Relaxed structures from a DFT study of an ordered monolayer of the thiol C11H25NS (R-SH → RS* + ½ H2, R = 11-aminoundecyl) on bare Cu(111)

They can include metastable forms, forms that only their symmetry keeps from distorting, and reference structures, such as a clean host or a free molecule. Many lattices were held, and may come from another functional. Learned potentials proposed many of the starting structures, and made any amorphous part.

A slab (22 C, 28 Cu, 48 H, 2 N and 2 S atoms), relaxed in rev-vdW-DF2 with the first 14 atoms held:
102
Lattice="-6.2938 6.5407 0 -3.7763 -2.1802 0 0 0 42" pbc="T T F"
Cu -3.776 -0.727 1
Cu -1.259 -0.727 1
Cu -5.035 1.453 1
Cu -2.518 1.453 1
Cu -8.811 3.634 1
Cu -6.294 3.634 1
Cu -3.776 3.634 1
Cu -2.518 -1.453 3.055
Cu -6.294 0.727 3.055
Cu -3.776 0.727 3.055
Cu -1.259 0.727 3.055
Cu -7.553 2.907 3.055
Cu -5.035 2.907 3.055
Cu -6.294 5.087 3.055
Cu -5.041 0.01 5.137
Cu -7.548 4.348 5.126
Cu -6.302 6.528 5.134
Cu -2.505 0.016 5.163
Cu -6.268 2.197 5.155
Cu -3.771 2.157 5.169
Cu -5.029 4.369 5.152
Cu -3.774 -0.743 7.151
Cu -8.841 3.647 7.209
Cu -3.764 3.645 7.158
Cu -7.569 5.796 7.242
Cu -2.514 1.428 7.31
Cu -5.023 1.479 7.29
Cu -6.24 3.639 7.278
S -7.491 4.285 9.081
S -5.401 0.246 9.171
H -3.761 3.531 9.646
H -0.38 -0.074 9.845
C -2.997 3.025 10.265
C -7.042 5.566 10.357
H -2.742 -0.216 10.685
H -3.457 2.115 10.685
H -5.854 2.689 10.876
H -6.203 5.117 10.914
C -1.916 -0.655 11.276
C -6.251 1.774 11.35
H -8.6 4.953 11.725
H -8.185 2.605 11.821
H -4.899 -0.933 11.932
H -5.405 1.293 11.877
C -1.484 0.308 12.388
C -7.339 2.14 12.361
H -3.961 3.396 12.821
H -0.617 -0.125 12.924
H -3.457 1.054 12.878
H -6.505 4.031 13.01
C -2.587 0.61 13.402
C -6.862 3.087 13.462
H -2.951 -0.338 13.841
H -5.984 2.645 13.971
H -8.825 3.823 13.991
H -5.571 0.326 14.084
C -2.137 1.549 14.521
C -7.94 3.393 14.5
H -1.25 1.115 15.023
H -4.51 4.627 14.956
H -4.11 2.248 15.068
H -7.157 5.305 15.15
C -3.216 1.824 15.567
C -7.481 4.348 15.601
H -3.547 0.867 16.013
H -6.582 3.928 16.094
H -3.159 -1.507 16.168
H -6.233 1.559 16.235
C -2.765 2.773 16.677
C -8.551 4.617 16.658
H -8.87 3.657 17.107
H -5.633 0.181 17.161
H -1.496 -0.007 17.319
H -4.745 3.419 17.263
C -3.831 3.017 17.744
C -1.8 -0.973 17.764
H -4.129 2.05 18.192
H -7.184 5.157 18.243
H -3.771 -0.311 18.357
H -6.895 2.77 18.405
C -2.863 -0.728 18.835
C -7.161 1.793 18.849
H -3.171 -1.698 19.27
H -6.226 1.409 19.305
H -2.077 1.171 19.514
H -5.373 4.543 19.485
C -4.434 4.171 19.942
C -2.399 0.206 19.95
H -1.506 -0.217 20.448
H -4.688 3.2 20.404
H -4.375 0.863 20.505
H -7.532 3.939 20.579
C -3.465 0.463 21.01
C -7.774 2.956 21.039
H -3.77 -0.488 21.478
H -6.834 2.602 21.5
H -2.809 2.288 21.711
H -5.871 5.641 21.748
N -2.952 1.339 22.069
N -8.785 3.034 22.101
H -3.628 1.418 22.832
H -8.457 3.63 22.865

A slab (22 C, 28 Cu, 48 H, 2 N and 2 S atoms), relaxed in rev-vdW-DF2 with the first 14 atoms held:
102
Lattice="-6.2938 6.5407 0 -3.7763 -2.1802 0 0 0 42" pbc="T T F"
Cu -3.776 -0.727 1
Cu -1.259 -0.727 1
Cu -5.035 1.453 1
Cu -2.518 1.453 1
Cu -8.811 3.634 1
Cu -6.294 3.634 1
Cu -3.776 3.634 1
Cu -2.518 -1.453 3.055
Cu -6.294 0.727 3.055
Cu -3.776 0.727 3.055
Cu -1.259 0.727 3.055
Cu -7.553 2.907 3.055
Cu -5.035 2.907 3.055
Cu -6.294 5.087 3.055
Cu -5.035 0 5.132
Cu -6.285 2.168 5.132
Cu -7.556 4.356 5.131
Cu -2.488 0.005 5.169
Cu -3.773 2.152 5.172
Cu -5.027 4.365 5.155
Cu -6.285 6.514 5.169
Cu -3.765 -0.729 7.144
Cu -6.285 3.631 7.177
Cu -3.8 3.64 7.183
Cu -2.508 1.405 7.28
Cu -5.039 1.461 7.272
Cu -8.773 3.607 7.294
Cu -7.497 5.829 7.296
S -6.103 0.557 9.106
S -7.942 4.657 9.187
H -5.719 3.651 9.595
H -3.919 -0.334 9.738
C -6.464 4.182 10.215
C -4.761 0.098 10.304
H -6.014 5.143 10.517
H -4.419 1.051 10.738
H -1.747 0.351 10.896
H -7.197 2.342 11.055
C -1.484 1.315 11.37
C -6.873 3.336 11.412
H -2.414 1.707 11.825
H -4.826 2.817 11.912
H -7.748 3.794 11.913
H -3.271 -1.439 11.989
C -5.734 3.186 12.426
C -4.206 -1.077 12.458
H -5.467 4.182 12.829
H -3.956 -0.102 12.918
H -7.378 5.682 13.101
H -6.311 1.242 13.174
C -0.865 0.128 13.552
C -6.084 2.246 13.579
H -1.821 0.474 13.994
H -7.021 2.591 14.06
H -4.044 1.806 14.158
H -8.937 3.99 14.212
C -4.989 2.13 14.638
C -9.893 4.331 14.657
H -3.384 -1.219 15.1
H -4.779 3.13 15.063
H -5.54 0.16 15.339
H -6.736 4.547 15.327
C -5.341 1.162 15.766
C -6.527 5.542 15.765
H -1.19 -0.663 16.212
H -6.293 1.479 16.236
H -3.308 0.732 16.373
H -8.294 2.89 16.412
C -4.261 1.049 16.841
C -5.473 5.404 16.863
H -4.063 2.05 17.27
H -9.041 4.221 17.297
H -4.822 -0.922 17.534
H -6.08 3.443 17.548
C -4.619 0.078 17.964
C -5.866 4.439 17.981
H -5.569 0.398 18.435
H -6.815 4.775 18.44
H -2.593 -0.38 18.558
H -3.852 3.956 18.594
C -3.535 -0.043 19.035
C -4.795 4.301 19.063
H -3.316 0.958 19.451
H -8.344 3.117 19.485
H -0.378 0.19 19.744
H -5.436 2.355 19.76
C -3.894 -1.003 20.17
C -5.172 3.34 20.191
H -8.144 5.042 20.632
H -4.805 -0.651 20.693
H -3.135 2.831 20.666
H -6.084 3.697 20.709
C -2.759 -1.186 21.184
C -4.046 3.147 21.213
H -2.515 -0.216 21.65
H -7.575 1.934 21.683
H -4.708 1.321 21.915
H -5.933 5.711 21.898
N -4.291 2.18 22.285
N -9.287 4.39 22.261
H -3.65 -1.775 22.949
H -4.959 2.553 22.965

A slab (22 C, 28 Cu, 48 H, 2 N and 2 S atoms), relaxed in rev-vdW-DF2 with the first 14 atoms held:
102
Lattice="-6.2938 6.5407 0 -3.7763 -2.1802 0 0 0 42" pbc="T T F"
Cu -3.776 -0.727 1
Cu -1.259 -0.727 1
Cu -5.035 1.453 1
Cu -2.518 1.453 1
Cu -8.811 3.634 1
Cu -6.294 3.634 1
Cu -3.776 3.634 1
Cu -2.518 -1.453 3.055
Cu -6.294 0.727 3.055
Cu -3.776 0.727 3.055
Cu -1.259 0.727 3.055
Cu -7.553 2.907 3.055
Cu -5.035 2.907 3.055
Cu -6.294 5.087 3.055
Cu -6.276 2.186 5.138
Cu -3.768 2.176 5.11
Cu -5.043 4.374 5.116
Cu -3.775 -2.167 5.178
Cu -5.042 -0.025 5.155
Cu -2.514 -0.007 5.19
Cu -7.559 4.36 5.186
Cu -5.022 1.459 7.182
Cu -6.252 3.561 7.222
Cu -3.763 3.643 7.151
Cu -3.818 -0.732 7.295
Cu -1.287 -0.704 7.268
Cu -2.545 1.516 7.269
Cu -8.796 3.618 7.254
S -6.313 5.077 9.041
S -3.431 0.557 9.16
H -5.636 1.633 9.499
H -8.994 4.778 10.109
C -4.87 1.183 10.158
C -9.402 3.834 10.497
H -5.312 0.279 10.606
H -4.079 3.108 10.725
H -8.573 3.221 10.89
H -1.297 0.168 11.022
C -4.417 2.177 11.217
C -6.715 6.261 11.53
H -6.391 2.926 11.702
H -3.539 1.767 11.753
H -7.059 5.3 11.954
H -3.41 -0.565 12.214
C -5.526 2.478 12.229
C -3.73 -1.528 12.653
H -5.886 1.524 12.661
H -4.771 4.378 12.949
H -9.125 4.589 13.143
H -1.942 1.295 13.208
C -5.077 3.4 13.363
C -1.035 0.897 13.705
H -4.169 2.977 13.836
H -7.066 4.006 13.964
H -1.338 -0.07 14.151
H -4.114 0.655 14.374
C -6.145 3.61 14.436
C -4.385 -0.323 14.815
H -6.426 2.631 14.87
H -5.434 5.536 15.121
H -3.461 -0.704 15.293
H -2.607 2.435 15.412
C -5.709 4.556 15.554
C -5.456 -0.121 15.887
H -4.783 4.166 16.023
H -7.699 5.142 16.165
H -1.946 1.079 16.327
H -4.797 1.826 16.565
C -6.771 4.759 16.633
C -5.037 0.838 17.001
H -7.039 3.779 17.074
H -3.55 -2.028 17.307
H -4.095 0.475 17.459
H -7.04 1.356 17.638
C -6.335 5.712 17.745
C -6.093 1.006 18.094
H -5.405 5.328 18.209
H -2.021 -0.224 18.374
H -2.546 2.199 18.537
C -1.098 -0.631 18.831
H -5.462 2.966 18.758
C -5.679 1.975 19.202
H -7.672 4.924 19.248
H -4.144 -0.902 19.552
H -4.723 1.631 19.646
H -7.687 2.443 19.862
C -0.636 0.285 19.962
C -6.724 2.124 20.307
H -9.78 4.241 20.413
H -2.606 0.871 20.62
H -6.918 1.145 20.782
H -6.13 4.108 20.916
C -1.673 0.456 21.067
C -6.32 3.12 21.391
H -1.943 -0.53 21.481
H -5.36 2.814 21.842
H -4.786 0.059 21.869
H -8.195 3.585 22.134
N -4.914 -0.913 22.167
N -7.32 3.168 22.465
H -1.792 1.286 22.952
H -6.988 3.757 23.232

A slab (11 C, 16 Cu, 24 H, 1 N and 1 S atoms), relaxed in rev-vdW-DF2 with the first 8 atoms held:
53
Lattice="-2.5175 4.3604 0 -3.7763 -2.1802 0 0 0 42" pbc="T T F"
Cu -3.776 -0.727 1
Cu -1.259 -0.727 1
Cu -5.035 1.453 1
Cu -2.518 1.453 1
Cu -2.517 -1.454 3.055
Cu -3.776 0.727 3.055
Cu -1.259 0.727 3.055
Cu -2.517 2.907 3.055
Cu -3.751 -2.152 5.143
Cu -2.506 0.013 5.137
Cu -3.74 2.176 5.128
Cu -5.017 -0.018 5.169
Cu -3.723 3.635 7.141
Cu -5.009 1.473 7.154
Cu -3.726 -0.735 7.307
Cu -2.464 1.481 7.312
S -3.128 0.381 9.213
H -3.44 3.669 9.367
C -1.789 -0.589 10.054
H -4.708 2.758 10.216
H -0.874 1.023 11.164
H -1.98 3.279 11.349
C -1.322 0.032 11.361
H -2.188 0.204 12.03
C -2.827 3.464 12.04
H -3.298 2.475 12.199
H -3.063 -1.572 13.222
H -4.243 0.651 13.335
C -6.07 1.807 13.373
C -5.087 0.839 14.029
H -0.624 -0.185 14.062
H -1.806 2.038 14.169
H -4.042 2.302 15.238
H -2.717 0.158 15.321
C -4.54 1.322 15.371
C -3.563 0.339 16.014
H -4.061 -0.642 16.14
H -5.384 1.507 16.066
H -2.524 1.79 17.24
H -1.191 -0.343 17.316
C -3.021 0.808 17.364
C -2.045 -0.179 18.003
H -2.539 -1.163 18.108
H -3.867 0.985 18.055
H -1.037 1.265 19.278
H -2.184 3.532 19.294
C -1.523 0.275 19.366
C -3.047 3.654 19.975
H -2.375 0.396 20.062
H -3.532 2.659 20.057
N -2.534 4.157 21.259
H -5.613 1.331 21.638
H -0.782 -0.173 21.941

A slab (11 C, 16 Cu, 24 H, 1 N and 1 S atoms), relaxed in rev-vdW-DF2 with the first 8 atoms held:
53
Lattice="5.035 0 0 2.5175 4.3604 0 0 0 42" pbc="T T F"
Cu 2.518 1.453 1
Cu 5.035 1.453 1
Cu 3.776 3.634 1
Cu 6.294 3.634 1
Cu 1.259 0.727 3.055
Cu 3.776 0.727 3.055
Cu 2.518 2.907 3.055
Cu 5.035 2.907 3.055
Cu 3.777 2.192 5.123
Cu 6.297 2.189 5.12
Cu 5.039 4.352 5.124
Cu 2.518 4.351 5.18
Cu 2.524 1.475 7.14
Cu 5.033 1.473 7.153
Cu 6.319 3.623 7.295
Cu 3.76 3.655 7.283
S 5.033 3.853 9.165
H 4.636 1.47 9.598
C 4.681 2.369 10.235
H 2.602 2.919 10.284
H 5.542 2.265 10.917
C 3.379 2.583 10.996
H 3.041 1.602 11.38
H 1.387 0.169 11.791
C 3.5 3.566 12.159
H 6.498 4.282 12.153
H 4.237 3.178 12.887
C 7.205 3.817 12.865
H 1.718 2.845 13.148
H 5.313 1.281 13.85
C 4.818 0.326 14.115
H 2.827 1.173 14.086
C 3.481 0.624 14.79
H 2.975 4.187 14.837
H 5.476 4.03 15.002
H 4.171 2.357 15.89
H 1.673 2.359 16.044
C 3.619 1.417 16.089
C 2.278 1.748 16.741
H 4.247 0.847 16.8
H 1.706 0.812 16.895
H 3.022 3.389 17.947
H 5.538 3.512 17.997
C 2.41 2.476 18.078
C 6.095 2.849 18.685
H 2.956 1.826 18.788
H 5.486 1.931 18.8
H 4.351 0.06 19.954
C 6.213 3.534 20.041
H 4.23 3.202 20.502
N 4.891 3.985 20.506
H 1.679 2.833 20.745
H 4.938 4.325 21.47

A slab (11 C, 16 Cu, 24 H, 1 N and 1 S atoms), relaxed in rev-vdW-DF2 with the first 8 atoms held:
53
Lattice="-2.5175 4.3604 0 -3.7763 -2.1802 0 0 0 42" pbc="T T F"
Cu -3.776 -0.727 1
Cu -1.259 -0.727 1
Cu -5.035 1.453 1
Cu -2.518 1.453 1
Cu -2.517 -1.454 3.055
Cu -3.776 0.727 3.055
Cu -1.259 0.727 3.055
Cu -2.517 2.907 3.055
Cu -5.007 0.022 5.147
Cu -2.487 -0.005 5.122
Cu -3.762 2.187 5.14
Cu -6.279 2.158 5.167
Cu -3.741 -0.721 7.157
Cu -2.458 1.445 7.156
Cu -1.226 -0.696 7.293
Cu -4.989 1.426 7.304
S -4.163 2.447 9.173
H -3.843 -0.872 9.519
C -3.073 -1.301 10.189
H -2.236 0.615 10.708
H -6.027 2.159 10.653
C -2.635 -0.277 11.224
H -4.619 0.53 11.496
H -1.815 -0.693 11.839
C -3.8 0.134 12.127
H -4.209 -0.761 12.633
H -3.008 2.072 12.664
C -3.414 1.177 13.174
H -5.403 1.98 13.451
H -2.587 0.784 13.798
C -4.578 1.582 14.076
H -4.987 0.682 14.572
H -3.793 3.518 14.642
C -4.202 2.616 15.137
H -3.675 -0.943 15.416
H -3.379 2.216 15.76
C -2.851 -1.344 16.039
H -5.778 2.114 16.532
H -2.065 0.588 16.613
C -2.474 -0.315 17.104
H -4.461 0.488 17.393
H -1.648 -0.718 17.723
C -3.637 0.083 18.013
H -4.045 -0.821 18.503
H -2.849 2.014 18.589
C -3.248 1.105 19.08
H -5.243 1.868 19.378
H -2.424 0.708 19.702
C -4.398 1.496 20.002
H -4.775 0.604 20.532
H -3.716 3.356 20.579
N -3.947 2.459 21.014
H -4.684 2.643 21.699

A slab (11 C, 20 Cu, 24 H, 1 N and 1 S atoms), relaxed in rev-vdW-DF2 with the first 10 atoms held:
57
Lattice="-5.035 4.3604 0 -3.7763 -2.1802 0 0 0 42" pbc="T T F"
Cu -3.776 -0.727 1
Cu -1.259 -0.727 1
Cu -7.552 1.453 1
Cu -5.035 1.453 1
Cu -2.518 1.453 1
Cu -2.518 -1.453 3.055
Cu -6.294 0.727 3.055
Cu -3.776 0.727 3.055
Cu -1.259 0.727 3.055
Cu -5.035 2.907 3.055
Cu -2.513 -0.02 5.117
Cu -5.022 4.332 5.124
Cu -5.036 0.003 5.159
Cu -6.302 2.136 5.182
Cu -3.789 2.159 5.155
Cu -3.761 -0.746 7.193
Cu -1.269 -0.728 7.171
Cu -2.481 1.409 7.185
Cu -5.028 1.399 7.328
Cu -7.56 1.459 7.304
S -4.264 2.474 9.2
H -6.57 3.264 9.45
H -3.865 -1.277 9.981
C -5.701 3.189 10.132
C -0.369 0.175 10.769
H -2.431 0.824 10.832
H -5.957 2.427 10.888
H -8.311 2.268 11.447
H -4.787 0.596 11.526
C -1.587 0.694 11.537
C -5.108 -0.166 12.262
H -1.911 -0.069 12.272
H -3.39 2.662 12.319
H -4.258 -0.286 12.963
C -6.331 0.33 13.031
H -5.738 2.414 13.139
H -2.896 1.718 13.726
C -6.086 1.615 13.822
H -8.149 2.268 13.874
H -5.254 1.452 14.534
C -7.316 2.103 14.586
H -1.693 -0.18 14.701
H -7.665 1.3 15.265
C -2.041 -0.978 15.386
H -4.108 -0.35 15.426
C -3.275 -0.488 16.142
H -6.246 3.222 16.102
H -2.691 1.593 16.207
H -3.617 -1.273 16.844
C -3.041 0.812 16.911
H -5.118 1.392 16.903
H -2.228 0.678 17.647
C -4.285 1.314 17.637
H -7.616 1.151 17.677
N -4.009 2.572 18.343
H -4.61 0.573 18.386
H -4.809 2.848 18.917

A slab (11 C, 20 Cu, 24 H, 1 N and 1 S atoms), relaxed in rev-vdW-DF2 with the first 10 atoms held:
57
Lattice="-5.035 4.3604 0 -3.7763 -2.1802 0 0 0 42" pbc="T T F"
Cu -3.776 -0.727 1
Cu -1.259 -0.727 1
Cu -7.552 1.453 1
Cu -5.035 1.453 1
Cu -2.518 1.453 1
Cu -2.518 -1.453 3.055
Cu -6.294 0.727 3.055
Cu -3.776 0.727 3.055
Cu -1.259 0.727 3.055
Cu -5.035 2.907 3.055
Cu -5.043 -0.016 5.145
Cu -6.277 2.147 5.133
Cu -5.028 4.336 5.113
Cu -2.511 0 5.151
Cu -3.778 2.136 5.188
Cu -3.748 -0.768 7.164
Cu -7.569 1.453 7.183
Cu -6.276 3.602 7.192
Cu -2.485 1.395 7.303
Cu -5.018 1.454 7.321
S -5.748 0.366 9.197
H -3.442 -0.428 9.439
H -1.103 -0.249 9.971
C -4.309 -0.353 10.123
C -0.828 0.481 10.76
H -7.576 2.02 10.83
H -4.051 0.408 10.879
H -1.701 0.564 11.434
C -8.422 2.147 11.532
H -5.222 2.245 11.524
H -3.068 -1.449 12.267
H -2.84 2.358 12.31
C -4.899 3.007 12.259
C -3.673 2.51 13.024
H -5.746 3.128 12.962
H -4.265 0.425 13.135
H -7.106 1.123 13.717
C -3.917 1.226 13.816
H -1.853 0.577 13.867
H -4.748 1.387 14.529
C -2.685 0.741 14.579
H -3.272 -1.338 14.697
H -2.336 1.544 15.258
C -2.923 -0.54 15.38
H -5.893 3.188 15.414
H -3.751 -0.378 16.098
C -6.721 3.333 16.134
H -7.314 1.255 16.214
H -1.34 -0.239 16.829
H -4.883 1.448 16.889
C -6.956 2.038 16.911
C -5.709 1.533 17.63
H -2.414 1.705 17.682
H -7.763 2.18 17.653
N -5.988 0.281 18.343
H -5.374 2.275 18.373
H -5.179 -0.01 18.897

A slab (11 C, 20 Cu, 24 H, 1 N and 1 S atoms), relaxed in rev-vdW-DF2 with the first 10 atoms held:
57
Lattice="-5.035 4.3604 0 -3.7763 -2.1802 0 0 0 42" pbc="T T F"
Cu -3.776 -0.727 1
Cu -1.259 -0.727 1
Cu -7.552 1.453 1
Cu -5.035 1.453 1
Cu -2.518 1.453 1
Cu -2.518 -1.453 3.055
Cu -6.294 0.727 3.055
Cu -3.776 0.727 3.055
Cu -1.259 0.727 3.055
Cu -5.035 2.907 3.055
Cu -5.036 -0.026 5.143
Cu -0.005 -0.001 5.128
Cu -6.292 2.166 5.124
Cu -2.532 -0.007 5.19
Cu -3.761 2.154 5.159
Cu -7.55 1.443 7.192
Cu -5.036 1.456 7.197
Cu -6.278 3.57 7.191
Cu -3.751 -0.735 7.279
Cu -2.548 1.484 7.318
S -1.237 1.011 9.125
H -5.8 1.855 9.732
H -3.795 0.537 10.33
C -4.791 0.089 10.475
H -6.879 0.67 10.48
C -5.882 1.142 10.577
H -1.768 -0.668 11.279
H -4.76 -0.525 11.392
C -5.791 1.89 11.911
H -4.795 2.366 12.002
H -7.871 2.474 11.981
C -6.876 2.948 12.095
H -5.85 1.159 12.741
H -2.784 1.097 12.883
C -1.753 -0.719 13.455
H -0.755 -0.251 13.564
H -3.831 -0.135 13.587
C -2.833 0.335 13.685
H -6.847 2.882 14.259
H -3.75 2.844 14.479
C -2.734 1.02 15.047
H -1.736 1.49 15.148
H -4.813 1.606 15.146
C -3.816 2.073 15.272
H -2.783 0.262 15.852
H -3.524 -1.988 16.054
C -3.748 2.746 16.643
H -5.842 3.3 16.711
H -6.535 1.049 16.767
C -4.855 3.779 16.845
H -3.804 1.975 17.436
H -4.72 -0.472 17.674
C -8.599 2.274 18.211
H -7.639 2.819 18.334
N -4.744 -1.22 18.374
H -4.864 3.681 18.999
H -4.717 -0.752 19.284
